Relaxed crystal structures

Li6O(AsO4)Br (F-43m), relaxed in r2SCAN:
{"group": "F-43m", "cell": {"a": 8.43}, "sites": [["Li", "24f", 0.2334, 0, 0], ["As", "4c", 0.25, 0.25, 0.25], ["O", "4a", 0, 0, 0], ["O", "16e", 0.3657, 0.3657, 0.3657], ["Br", "4d", 0.75, 0.75, 0.75]]}
